Relaxed structures from a DFT study of interstitial Si at the Si core of the basal 30° Shockley partial in SiC (P63mc)

They can include metastable forms and reference structures, such as a clean host or a free molecule. Learned potentials proposed many of the starting structures, and made any amorphous part.

The defect in the dipole's cell (C448Si449, charge -2), relaxed in r2SCAN:
897
Lattice="19.1785 -20.1684 -0.681 18.2296 20.1684 0.7312 0 0 12.3107" pbc="T T T"
Si 11.867 0.264 0.042
Si 20.786 -2.199 0.126
C 15.389 -0.331 0.081
C 17.287 -17.953 0.206
Si 20.845 -17.335 0.202
C 20.882 -5.359 0.234
Si 19.092 -4.732 0.223
C 19.028 -2.835 0.153
C 24.38 -2.804 0.168
Si 15.481 -2.22 0.188
Si 26.11 -2.062 0.186
C 15.565 -15.427 0.298
C 20.896 -15.445 0.256
Si 19.123 -14.814 0.269
C 19.149 -12.916 0.301
C 24.508 -12.937 0.321
Si 15.595 -12.288 0.334
Si 20.931 -12.298 0.299
C 15.595 -10.402 0.328
C 20.932 -10.404 0.303
Si 17.371 -9.775 0.303
Si 22.713 -9.776 0.323
C 17.359 -7.881 0.28
C 22.698 -7.872 0.311
Si 15.58 -7.263 0.295
Si 20.911 -7.252 0.278
C 15.557 -5.377 0.267
Si 13.778 -4.757 0.308
Si 24.465 -4.714 0.265
C 13.736 -2.865 0.273
Si 10.25 -2.319 0.335
C 13.815 -12.897 0.374
C 10.261 -10.391 0.429
C 26.29 -10.421 0.388
Si 12.041 -9.775 0.378
C 12.034 -7.893 0.355
Si 10.255 -7.286 0.416
Si 26.268 -7.276 0.41
C 10.251 -5.416 0.42
C 26.251 -5.391 0.393
Si 28.075 -9.789 0.458
C 28.07 -7.881 0.485
Si 8.482 -4.786 0.495
C 8.49 -2.909 0.535
C 31.701 -5.36 0.619
Si 29.927 -4.717 0.569
Si 8.669 0.247 0.59
C 3.232 -2.849 0.673
C 30.064 -2.813 0.719
Si 5.007 -2.222 0.653
C 5.084 -0.332 0.749
Si 31.851 -2.187 0.764
Si 3.337 0.313 0.781
C 31.927 -0.288 0.876
Si 35.451 0.329 0.861
C 3.435 2.199 0.876
Si 7.054 2.782 0.936
Si 30.201 0.385 0.958
C 8.853 2.111 0.986
C 30.227 2.269 1.049
Si 33.76 2.853 0.98
C 7.096 4.679 0.999
Si 5.308 5.328 0.969
Si 7.117 7.845 1.047
Si 28.496 2.977 1.147
Si 10.699 5.29 1.124
Si 32.032 5.381 1.081
C 10.696 7.205 1.131
C 28.498 4.831 1.166
Si 26.718 5.422 1.238
C 26.715 7.299 1.231
Si 12.477 7.845 1.213
Si 28.496 7.904 1.175
C 12.473 9.742 1.226
Si 24.931 10.398 1.228
C 24.933 12.278 1.223
C 24.991 2.274 1.309
Si 12.522 2.784 1.348
C 12.5 4.681 1.258
C 23.181 4.76 1.316
Si 16.076 5.349 1.326
Si 21.404 5.376 1.337
C 16.055 7.244 1.286
C 21.386 7.266 1.309
Si 17.83 7.875 1.306
Si 23.158 7.897 1.283
C 17.823 9.763 1.296
C 23.154 9.775 1.266
Si 14.256 10.384 1.268
Si 19.602 10.398 1.294
C 14.267 12.284 1.292
C 19.612 12.289 1.303
Si 12.488 12.912 1.259
Si 17.837 12.913 1.315
Si 23.164 12.907 1.271
C 23.181 14.788 1.303
Si 21.419 15.429 1.343
Si 25.06 0.383 1.42
C 14.339 2.189 1.414
C 19.698 2.219 1.416
Si 17.911 2.839 1.418
Si 23.217 2.876 1.361
C 17.864 4.727 1.354
C 17.87 14.8 1.352
Si 16.103 15.437 1.359
C 16.179 17.331 1.441
Si 17.956 17.966 1.44
C 23.332 -0.291 1.504
Si 19.791 0.324 1.521
C 18.028 19.858 1.511
C 18.047 -0.321 1.564
Si 14.446 0.298 1.594
C 19.945 -17.96 1.729
C 16.379 -2.848 1.727
C 21.703 -2.824 1.682
Si 18.129 -2.21 1.677
Si 23.469 -2.181 1.674
C 12.66 -0.354 1.69
Si 18.182 -17.327 1.752
C 18.227 -15.438 1.804
Si 16.46 -14.805 1.836
Si 21.799 -14.824 1.804
C 21.825 -12.924 1.837
Si 18.26 -12.294 1.844
C 18.261 -10.404 1.841
Si 20.038 -9.775 1.838
C 14.693 -7.881 1.844
C 20.023 -7.878 1.817
Si 18.242 -7.257 1.811
C 18.214 -5.368 1.772
C 23.568 -5.346 1.804
Si 16.432 -4.741 1.787
Si 21.768 -4.724 1.764
C 27.209 -2.729 1.763
Si 12.824 -2.235 1.804
C 16.48 -12.911 1.866
Si 12.933 -12.274 1.921
Si 23.61 -12.309 1.857
C 12.931 -10.396 1.909
C 23.607 -10.413 1.868
Si 14.706 -9.772 1.869
Si 25.39 -9.788 1.92
C 25.373 -7.888 1.93
Si 12.913 -7.267 1.881
Si 23.589 -7.247 1.855
C 12.892 -5.381 1.864
Si 11.113 -4.759 1.942
Si 27.188 -4.673 1.888
C 11.066 -2.834 1.949
Si 9.369 -9.775 1.976
C 9.365 -7.9 1.961
Si 7.593 -7.277 2.022
Si 28.967 -7.231 2.041
C 7.602 -5.404 2.045
C 28.98 -5.319 2.065
Si 5.844 -4.752 2.107
Si 7.67 -2.26 2.117
Si 32.602 -4.724 2.189
C 5.884 -2.86 2.166
Si 2.366 -2.208 2.227
Si 29.079 -2.151 2.185
C 7.833 -0.371 2.193
C 32.686 -2.829 2.294
Si 34.474 -2.197 2.306
C 2.436 -0.317 2.3
Si 0.686 0.322 2.329
Si 6.032 0.287 2.276
Si 27.643 0.549 2.344
C 34.55 -0.303 2.391
Si 32.796 0.341 2.437
C 6.133 2.171 2.444
Si 4.351 2.815 2.432
C 29.29 -0.281 2.477
C 32.863 2.228 2.516
C 4.402 4.708 2.492
Si 9.783 2.723 2.615
Si 31.113 2.876 2.587
C 9.796 4.641 2.627
C 31.138 4.762 2.626
Si 8.004 5.3 2.562
C 8.016 7.211 2.591
C 27.621 2.369 2.704
Si 29.381 5.419 2.699
C 29.384 7.298 2.707
Si 9.797 7.84 2.66
C 9.793 9.745 2.687
Si 25.854 2.929 2.816
C 25.832 4.799 2.793
Si 13.395 5.326 2.8
Si 24.058 5.4 2.839
C 13.38 7.227 2.767
C 24.047 7.284 2.82
Si 15.157 7.864 2.815
Si 20.496 7.885 2.846
Si 25.824 7.904 2.776
C 15.15 9.756 2.813
C 20.49 9.769 2.831
C 25.819 9.777 2.759
Si 11.573 10.387 2.752
Si 16.931 10.393 2.833
Si 22.267 10.402 2.81
C 11.574 12.297 2.781
C 16.94 12.288 2.849
C 22.274 12.288 2.812
Si 15.162 12.913 2.841
Si 20.502 12.914 2.843
C 11.609 2.133 2.89
C 22.346 2.235 2.915
Si 15.234 2.823 2.943
Si 20.569 2.851 2.94
C 15.191 4.712 2.865
C 20.525 4.739 2.887
Si 18.744 5.362 2.886
C 18.723 7.255 2.851
C 15.196 14.804 2.881
C 20.528 14.797 2.877
Si 18.763 15.434 2.901
C 26.044 -0.246 2.957
Si 22.429 0.341 3.023
C 17.032 2.207 2.965
C 18.819 17.326 2.966
C 15.396 -0.335 3.124
C 20.682 -0.31 3.074
Si 17.138 0.311 3.078
C 19.025 -2.836 3.226
C 24.429 -2.792 3.228
Si 20.782 -2.201 3.193
Si 26.226 -2.123 3.232
C 17.286 -17.953 3.282
Si 20.848 -17.335 3.277
C 20.897 -15.445 3.334
Si 19.124 -14.814 3.347
C 15.557 -5.378 3.341
C 20.879 -5.361 3.306
Si 19.09 -4.733 3.298
Si 24.467 -4.701 3.336
C 13.736 -2.87 3.329
Si 15.48 -2.223 3.252
Si 11.79 0.254 3.291
C 15.565 -15.428 3.374
C 13.817 -12.897 3.45
C 19.149 -12.916 3.379
C 24.506 -12.933 3.399
Si 15.595 -12.288 3.41
Si 20.931 -12.299 3.376
C 15.595 -10.402 3.402
C 20.93 -10.405 3.38
Si 17.371 -9.775 3.38
Si 22.71 -9.778 3.398
C 12.035 -7.893 3.432
C 17.358 -7.882 3.356
C 22.692 -7.877 3.384
Si 15.58 -7.263 3.373
Si 20.909 -7.253 3.353
C 26.272 -5.31 3.42
Si 13.778 -4.759 3.381
C 10.261 -10.388 3.507
C 26.293 -10.424 3.463
Si 12.041 -9.774 3.454
Si 28.072 -9.776 3.534
Si 10.255 -7.288 3.485
Si 26.276 -7.228 3.464
C 10.249 -5.418 3.491
C 28.065 -7.859 3.561
Si 8.479 -4.792 3.584
C 8.478 -2.92 3.646
Si 10.229 -2.317 3.596
C 31.676 -5.348 3.697
Si 29.893 -4.694 3.654
C 3.236 -2.848 3.745
Si 5.011 -2.221 3.723
C 29.938 -2.796 3.755
Si 31.764 -2.18 3.819
C 5.093 -0.33 3.792
Si 3.341 0.313 3.839
Si 8.596 0.261 3.838
Si 35.447 0.328 3.936
C 31.877 -0.288 3.961
Si 30.118 0.36 4.031
C 3.438 2.199 3.951
Si 7.04 2.798 4.022
Si 5.305 5.332 4.047
C 8.818 2.135 4.083
C 30.214 2.248 4.122
Si 33.758 2.852 4.054
C 7.089 4.689 4.078
Si 7.118 7.844 4.124
C 10.22 -0.509 4.157
Si 28.481 2.927 4.232
C 28.491 4.804 4.246
Si 10.701 5.292 4.199
Si 32.033 5.382 4.156
C 10.697 7.206 4.207
C 12.505 4.686 4.33
Si 26.721 5.42 4.314
C 26.716 7.299 4.309
Si 12.476 7.85 4.289
Si 28.495 7.907 4.253
C 12.469 9.752 4.301
C 23.154 9.776 4.343
Si 14.252 10.39 4.345
Si 24.931 10.4 4.305
C 24.934 12.28 4.299
Si 12.474 12.925 4.339
Si 23.164 12.908 4.346
C 24.991 2.272 4.37
Si 12.535 2.794 4.42
Si 23.218 2.873 4.431
C 17.862 4.726 4.432
C 23.18 4.759 4.392
Si 16.074 5.348 4.404
Si 21.404 5.376 4.414
C 16.054 7.244 4.365
C 21.386 7.266 4.386
Si 17.83 7.876 4.384
Si 23.158 7.898 4.36
C 17.822 9.764 4.374
Si 19.601 10.399 4.372
C 14.256 12.291 4.369
C 19.61 12.29 4.381
Si 17.834 12.915 4.394
C 17.864 14.802 4.43
C 23.182 14.789 4.376
Si 16.094 15.438 4.437
Si 21.42 15.43 4.418
Si 25.097 0.382 4.46
C 14.355 2.19 4.487
C 19.694 2.218 4.493
Si 17.907 2.837 4.496
C 16.16 17.331 4.512
Si 17.946 17.966 4.515
C 18.027 -0.32 4.642
C 23.342 -0.287 4.556
Si 19.779 0.322 4.595
C 18.024 19.858 4.588
C 21.692 -2.825 4.739
Si 23.455 -2.18 4.712
C 12.846 -0.37 4.746
Si 14.532 0.297 4.656
C 19.947 -17.961 4.805
Si 18.182 -17.328 4.827
C 18.211 -5.368 4.849
Si 21.765 -4.725 4.832
C 16.368 -2.845 4.804
Si 18.121 -2.21 4.751
C 18.227 -15.438 4.88
Si 16.459 -14.805 4.912
Si 21.796 -14.82 4.883
C 16.48 -12.91 4.943
C 21.823 -12.921 4.915
Si 18.26 -12.294 4.921
Si 23.61 -12.308 4.935
C 18.26 -10.403 4.919
C 23.606 -10.412 4.945
Si 14.71 -9.778 4.946
Si 20.038 -9.775 4.915
C 14.705 -7.894 4.922
C 20.022 -7.878 4.895
Si 18.24 -7.257 4.888
Si 23.587 -7.249 4.921
C 12.926 -5.42 4.942
C 23.559 -5.352 4.866
Si 16.427 -4.74 4.865
C 27.171 -2.731 4.854
Si 12.87 -2.262 4.878
Si 12.933 -12.273 4.997
C 12.931 -10.394 4.986
Si 25.389 -9.785 4.984
C 9.368 -7.892 5.04
C 25.372 -7.885 4.977
Si 12.93 -7.287 4.959
Si 11.153 -4.839 5.016
Si 27.168 -4.673 4.977
C 11.166 -3.011 5.018
Si 9.37 -9.771 5.054
Si 7.592 -7.279 5.101
Si 28.96 -7.221 5.125
C 7.595 -5.408 5.126
C 28.966 -5.311 5.152
Si 5.835 -4.758 5.186
C 5.852 -2.874 5.245
Si 7.607 -2.252 5.199
Si 32.583 -4.719 5.265
C 32.643 -2.824 5.347
Si 2.372 -2.208 5.301
Si 29.006 -2.138 5.291
C 7.621 -0.362 5.294
Si 34.451 -2.196 5.371
C 2.454 -0.316 5.375
Si 0.693 0.321 5.403
Si 5.935 0.303 5.368
C 29.176 -0.253 5.546
C 34.546 -0.303 5.459
Si 32.795 0.341 5.494
C 6.109 2.184 5.525
Si 4.34 2.827 5.511
C 32.861 2.228 5.587
Si 31.112 2.879 5.647
C 4.396 4.715 5.57
Si 8.007 5.301 5.639
Si 9.801 2.737 5.683
C 9.802 4.648 5.704
C 31.138 4.764 5.696
C 8.016 7.211 5.669
Si 9.797 7.842 5.736
C 27.589 2.37 5.782
Si 29.382 5.421 5.765
C 13.378 7.228 5.844
C 29.385 7.299 5.781
C 9.791 9.75 5.761
C 25.82 9.78 5.836
Si 11.57 10.394 5.83
C 10.246 -0.518 5.896
C 11.64 2.151 5.949
Si 25.837 2.942 5.88
C 15.189 4.712 5.945
C 25.825 4.808 5.868
Si 13.393 5.324 5.88
Si 24.053 5.405 5.915
C 18.724 7.255 5.928
C 24.046 7.287 5.897
Si 15.155 7.865 5.892
Si 20.496 7.886 5.923
Si 25.824 7.905 5.853
C 15.147 9.759 5.89
C 20.491 9.77 5.908
Si 16.928 10.395 5.911
Si 22.267 10.403 5.888
C 11.568 12.304 5.862
C 16.935 12.29 5.926
C 22.275 12.29 5.889
Si 15.155 12.918 5.919
Si 20.503 12.915 5.92
C 25.922 -0.26 6.006
C 17.03 2.207 6.048
C 22.347 2.236 5.988
Si 15.231 2.823 6.024
Si 20.568 2.851 6.016
C 20.525 4.739 5.964
Si 18.744 5.362 5.963
C 15.183 14.809 5.958
C 20.529 14.799 5.953
Si 18.764 15.436 5.976
C 18.822 17.328 6.037
C 20.683 -0.312 6.143
Si 22.428 0.341 6.08
Si 27.59 0.547 6.145
Si 26.098 -2.134 6.243
C 15.389 -0.331 6.236
Si 11.868 0.264 6.197
Si 17.135 0.312 6.176
C 19.023 -2.837 6.298
C 24.341 -2.813 6.267
Si 15.481 -2.22 6.343
Si 20.778 -2.202 6.258
C 17.284 -17.953 6.357
Si 20.845 -17.335 6.357
C 15.564 -15.427 6.45
C 20.896 -15.445 6.411
Si 19.123 -14.813 6.424
C 17.359 -7.881 6.436
Si 20.911 -7.253 6.429
C 15.557 -5.377 6.422
C 20.882 -5.36 6.381
Si 19.091 -4.733 6.374
Si 24.45 -4.719 6.401
C 13.736 -2.865 6.428
C 13.815 -12.897 6.526
C 19.148 -12.915 6.457
C 24.508 -12.936 6.476
Si 15.595 -12.288 6.489
Si 20.931 -12.299 6.454
C 15.595 -10.402 6.483
C 20.931 -10.404 6.458
C 26.29 -10.421 6.535
Si 12.041 -9.775 6.533
Si 17.371 -9.775 6.459
Si 22.712 -9.777 6.475
C 12.034 -7.893 6.511
C 22.696 -7.874 6.46
Si 15.581 -7.263 6.451
Si 26.263 -7.259 6.52
C 26.236 -5.384 6.462
Si 13.778 -4.757 6.464
Si 10.251 -2.319 6.491
C 10.261 -10.39 6.584
Si 28.072 -9.777 6.61
C 28.06 -7.867 6.637
Si 10.255 -7.286 6.572
C 10.251 -5.416 6.576
Si 8.482 -4.786 6.651
Si 29.873 -4.679 6.746
C 8.49 -2.909 6.691
Si 8.669 0.247 6.746
C 31.666 -5.337 6.781
C 3.234 -2.849 6.828
Si 5.008 -2.222 6.809
C 29.915 -2.774 6.868
Si 31.772 -2.178 6.894
C 5.084 -0.331 6.904
Si 3.337 0.313 6.936
C 31.904 -0.284 7.022
Si 35.444 0.329 7.007
C 3.435 2.199 7.031
Si 30.177 0.383 7.086
C 8.853 2.111 7.142
Si 7.054 2.782 7.091
Si 33.756 2.853 7.127
Si 5.308 5.328 7.124
C 30.217 2.271 7.184
C 7.096 4.679 7.154
Si 32.031 5.381 7.23
Si 7.117 7.846 7.199
Si 28.488 2.976 7.297
C 28.495 4.831 7.319
Si 10.699 5.291 7.279
C 10.696 7.207 7.284
Si 28.495 7.904 7.33
C 24.978 2.294 7.439
C 12.5 4.681 7.413
Si 26.716 5.423 7.391
C 16.056 7.245 7.44
C 26.714 7.3 7.387
Si 12.475 7.852 7.366
Si 23.157 7.897 7.438
C 12.467 9.754 7.377
C 23.154 9.776 7.421
Si 14.25 10.392 7.423
Si 19.601 10.399 7.449
Si 24.931 10.399 7.383
C 14.253 12.294 7.447
C 24.933 12.278 7.378
Si 12.469 12.933 7.419
Si 23.164 12.908 7.426
Si 25.018 0.418 7.516
Si 12.522 2.784 7.504
Si 23.208 2.884 7.508
C 17.864 4.726 7.509
C 23.176 4.765 7.469
Si 16.076 5.349 7.481
Si 21.4 5.378 7.492
C 21.385 7.268 7.464
Si 17.83 7.876 7.46
C 17.823 9.764 7.45
C 19.61 12.29 7.457
Si 17.835 12.915 7.469
C 17.865 14.802 7.504
C 23.182 14.788 7.458
Si 16.096 15.439 7.509
Si 21.42 15.43 7.497
C 23.306 -0.291 7.642
C 14.339 2.189 7.57
C 19.699 2.217 7.571
Si 17.912 2.838 7.573
C 16.164 17.333 7.57
Si 17.947 17.967 7.582
C 18.048 -0.322 7.719
Si 14.447 0.298 7.75
Si 19.792 0.322 7.673
C 18.022 19.859 7.66
C 26.743 -2.927 7.796
C 21.667 -2.83 7.82
Si 18.133 -2.211 7.831
Si 23.408 -2.187 7.77
C 12.661 -0.354 7.845
C 19.943 -17.96 7.882
Si 18.18 -17.327 7.904
C 18.217 -5.367 7.928
Si 16.434 -4.741 7.943
Si 21.761 -4.728 7.913
C 16.381 -2.848 7.882
C 18.226 -15.438 7.958
Si 16.458 -14.806 7.989
Si 21.799 -14.825 7.959
C 16.48 -12.911 8.02
C 21.824 -12.924 7.993
Si 18.26 -12.294 7.999
Si 23.609 -12.309 8.012
C 18.262 -10.403 7.997
C 23.604 -10.414 8.022
Si 14.706 -9.772 8.024
Si 20.039 -9.774 7.993
C 14.694 -7.881 8
C 20.026 -7.876 7.973
Si 12.914 -7.267 8.037
Si 18.244 -7.257 7.967
Si 23.589 -7.25 8.002
C 12.893 -5.381 8.02
C 23.562 -5.347 7.953
Si 27.078 -4.725 8.033
Si 12.825 -2.235 7.96
Si 12.933 -12.274 8.075
C 12.931 -10.396 8.064
Si 9.369 -9.775 8.131
Si 25.387 -9.791 8.062
C 9.365 -7.9 8.116
C 25.369 -7.894 8.054
Si 11.113 -4.759 8.098
C 11.067 -2.834 8.104
Si 7.593 -7.277 8.177
Si 28.953 -7.218 8.2
C 7.602 -5.404 8.201
C 28.936 -5.299 8.228
Si 5.844 -4.752 8.262
Si 32.602 -4.718 8.339
C 5.884 -2.86 8.321
Si 7.669 -2.26 8.272
C 7.832 -0.371 8.349
C 32.699 -2.819 8.408
Si 2.363 -2.208 8.377
Si 34.481 -2.195 8.435
Si 6.031 0.287 8.432
Si 29.308 -2.059 8.55
C 2.434 -0.317 8.453
C 34.553 -0.301 8.537
Si 0.684 0.322 8.48
Si 27.653 0.539 8.496
Si 32.801 0.347 8.58
C 6.133 2.171 8.599
Si 4.35 2.815 8.587
C 4.401 4.708 8.647
C 29.354 -0.201 8.663
C 32.863 2.233 8.663
Si 31.114 2.884 8.726
Si 8.004 5.301 8.717
C 8.015 7.213 8.746
Si 9.783 2.724 8.77
C 9.796 4.641 8.782
C 31.138 4.767 8.774
Si 9.797 7.841 8.813
C 9.791 9.745 8.838
C 27.62 2.364 8.859
C 25.83 4.796 8.946
Si 29.38 5.42 8.851
C 13.38 7.227 8.918
C 29.384 7.298 8.862
Si 25.823 7.903 8.932
C 25.819 9.777 8.914
Si 11.569 10.392 8.908
C 11.565 12.304 8.94
C 27.652 -2.601 8.973
C 25.965 -0.149 9.045
C 11.609 2.133 9.045
Si 25.851 2.924 8.963
C 15.192 4.712 9.02
C 20.525 4.738 9.043
Si 13.396 5.326 8.953
Si 18.744 5.361 9.042
Si 24.056 5.4 8.994
C 18.723 7.255 9.006
C 24.047 7.284 8.975
Si 15.157 7.864 8.968
Si 20.496 7.886 9.001
C 15.149 9.757 8.965
C 20.49 9.77 8.986
Si 16.93 10.394 8.987
Si 22.267 10.402 8.965
C 16.94 12.288 9.002
C 22.273 12.288 8.967
Si 15.162 12.915 8.995
Si 20.502 12.914 8.997
C 15.196 14.805 9.033
C 20.527 14.798 9.03
Si 25.881 -1.968 9.08
C 17.034 2.206 9.121
C 22.35 2.236 9.07
Si 15.236 2.823 9.098
Si 20.57 2.851 9.096
Si 18.762 15.435 9.052
C 18.814 17.327 9.112
C 20.682 -0.311 9.232
Si 17.141 0.311 9.235
Si 22.425 0.341 9.177
C 15.398 -0.335 9.28
C 17.285 -17.953 9.436
Si 20.846 -17.336 9.432
C 19.026 -2.836 9.385
C 24.285 -2.802 9.394
Si 15.483 -2.223 9.409
Si 20.782 -2.2 9.354
Si 11.79 0.254 9.446
C 15.564 -15.427 9.528
C 20.896 -15.446 9.489
Si 19.123 -14.814 9.502
C 19.148 -12.916 9.534
Si 20.931 -12.298 9.532
C 20.932 -10.404 9.536
Si 17.372 -9.775 9.536
C 17.36 -7.881 9.512
C 22.699 -7.873 9.542
Si 15.581 -7.263 9.528
Si 20.913 -7.252 9.51
C 15.559 -5.378 9.497
C 20.883 -5.358 9.466
Si 13.78 -4.759 9.537
Si 19.092 -4.732 9.456
Si 24.451 -4.721 9.495
C 13.738 -2.869 9.485
C 13.816 -12.897 9.605
C 24.505 -12.934 9.554
Si 15.595 -12.288 9.565
C 15.596 -10.402 9.558
C 26.288 -10.421 9.617
Si 12.041 -9.775 9.609
Si 22.713 -9.777 9.555
C 12.034 -7.893 9.588
Si 10.255 -7.288 9.64
Si 26.258 -7.281 9.607
C 10.249 -5.418 9.646
C 26.228 -5.405 9.573
C 10.26 -10.389 9.662
Si 28.073 -9.787 9.686
C 28.064 -7.879 9.715
Si 8.479 -4.792 9.74
Si 29.922 -4.691 9.812
C 8.477 -2.921 9.801
Si 10.229 -2.317 9.751
C 31.699 -5.359 9.852
C 3.232 -2.848 9.899
Si 5.008 -2.221 9.877
C 5.092 -0.33 9.947
C 30.206 -2.791 9.983
Si 31.921 -2.173 10
Si 3.339 0.313 9.993
Si 8.596 0.261 9.993
C 31.929 -0.273 10.126
Si 35.451 0.329 10.088
C 3.437 2.198 10.106
Si 30.185 0.419 10.199
C 8.818 2.135 10.238
Si 7.04 2.798 10.178
Si 33.758 2.854 10.207
C 7.088 4.689 10.233
Si 5.304 5.332 10.202
C 10.22 -0.509 10.312
C 30.234 2.285 10.279
Si 32.033 5.381 10.31
Si 7.115 7.845 10.279
Si 28.487 2.932 10.383
C 28.492 4.806 10.4
Si 10.701 5.291 10.353
C 10.697 7.205 10.36
Si 12.477 7.846 10.441
Si 28.494 7.906 10.408
C 12.473 9.744 10.45
C 24.993 2.279 10.532
C 12.506 4.686 10.484
C 23.181 4.759 10.548
Si 26.719 5.416 10.47
C 16.055 7.243 10.518
C 21.386 7.266 10.541
C 26.715 7.296 10.464
Si 17.83 7.875 10.538
Si 23.158 7.897 10.516
C 17.823 9.763 10.528
C 23.154 9.776 10.499
Si 14.255 10.386 10.499
Si 19.601 10.398 10.527
Si 24.931 10.399 10.46
C 14.266 12.284 10.522
C 19.611 12.289 10.535
C 24.934 12.28 10.455
Si 12.486 12.917 10.493
Si 17.837 12.914 10.547
Si 23.164 12.908 10.502
C 23.181 14.789 10.531
Si 25.082 0.398 10.628
C 14.356 2.19 10.642
Si 12.536 2.794 10.574
Si 23.218 2.875 10.589
C 17.863 4.725 10.588
Si 16.075 5.347 10.559
Si 21.404 5.376 10.57
C 17.869 14.801 10.583
Si 16.101 15.438 10.588
Si 21.419 15.43 10.572
C 23.339 -0.281 10.723
C 19.698 2.217 10.65
Si 17.91 2.836 10.652
C 16.168 17.333 10.655
Si 17.95 17.966 10.664
C 18.027 19.858 10.741
Si 27.374 -2.806 10.806
C 18.031 -0.32 10.801
Si 14.532 0.297 10.811
Si 19.784 0.322 10.757
C 21.684 -2.823 10.919
Si 18.126 -2.21 10.912
Si 23.435 -2.168 10.914
C 12.846 -0.37 10.901
C 19.946 -17.961 10.96
Si 18.182 -17.329 10.983
C 18.226 -15.439 11.036
Si 21.796 -14.82 11.038
Si 18.242 -7.256 11.045
C 18.214 -5.366 11.007
C 23.563 -5.344 11.04
Si 16.429 -4.739 11.022
Si 21.764 -4.722 11
C 16.371 -2.844 10.962
Si 12.87 -2.262 11.033
Si 16.458 -14.806 11.068
C 16.479 -12.91 11.099
C 21.823 -12.921 11.071
Si 18.26 -12.294 11.077
Si 23.609 -12.309 11.091
C 12.932 -10.395 11.142
C 18.261 -10.403 11.075
C 23.606 -10.412 11.102
Si 14.711 -9.778 11.102
Si 20.039 -9.775 11.071
Si 25.389 -9.788 11.149
C 14.705 -7.894 11.077
C 20.025 -7.876 11.051
Si 12.93 -7.288 11.115
Si 23.59 -7.248 11.087
C 12.926 -5.421 11.097
Si 12.933 -12.274 11.153
Si 9.37 -9.772 11.209
C 9.368 -7.892 11.195
C 25.375 -7.885 11.154
Si 27.197 -4.953 11.163
Si 11.153 -4.839 11.171
C 11.167 -3.011 11.173
Si 7.592 -7.279 11.256
Si 29 -7.283 11.275
C 7.594 -5.408 11.281
C 29.037 -5.408 11.306
Si 5.834 -4.758 11.341
Si 32.617 -4.725 11.419
C 5.85 -2.873 11.4
Si 7.606 -2.252 11.354
C 7.62 -0.362 11.449
C 32.74 -2.829 11.534
Si 2.371 -2.208 11.457
Si 34.504 -2.197 11.542
Si 29.359 -2.057 11.507
C 2.453 -0.316 11.531
Si 5.934 0.303 11.523
C 34.569 -0.302 11.622
Si 0.693 0.321 11.559
C 29.268 -0.192 11.723
Si 32.823 0.349 11.662
C 6.109 2.184 11.68
C 32.871 2.234 11.748
Si 4.34 2.826 11.666
C 4.395 4.715 11.725
Si 9.8 2.737 11.838
Si 31.122 2.888 11.815
Si 8.006 5.301 11.794
C 8.015 7.212 11.824
C 27.605 2.372 11.936
C 9.802 4.648 11.859
C 31.141 4.769 11.857
Si 29.382 5.422 11.921
C 29.385 7.299 11.936
Si 9.798 7.837 11.891
C 9.795 9.742 11.917
Si 25.846 2.932 12.048
C 25.827 4.8 12.028
Si 13.393 5.322 12.035
C 13.378 7.225 11.998
Si 15.156 7.862 12.047
Si 25.824 7.904 12.009
C 15.15 9.754 12.044
C 25.82 9.779 11.991
Si 11.585 10.371 11.985
Si 22.267 10.402 12.043
C 11.599 12.264 12.016
C 22.275 12.289 12.045
C 10.246 -0.518 12.05
C 11.64 2.151 12.104
C 15.19 4.711 12.101
C 20.527 4.738 12.12
Si 18.745 5.361 12.119
Si 24.055 5.402 12.073
C 18.724 7.255 12.083
C 24.047 7.285 12.053
Si 20.496 7.885 12.079
C 20.491 9.769 12.064
Si 16.931 10.391 12.065
C 16.943 12.285 12.081
Si 15.166 12.91 12.073
Si 20.503 12.914 12.075
C 15.205 14.799 12.112
C 20.53 14.799 12.109
Si 18.764 15.435 12.132
C 25.933 -0.222 12.176
C 17.03 2.207 12.203
C 22.353 2.237 12.15
Si 15.232 2.822 12.179
Si 20.572 2.851 12.174
C 18.819 17.328 12.194
C 20.692 -0.309 12.308
Si 17.136 0.312 12.332
Si 22.44 0.345 12.254
Si 27.621 0.551 12.3
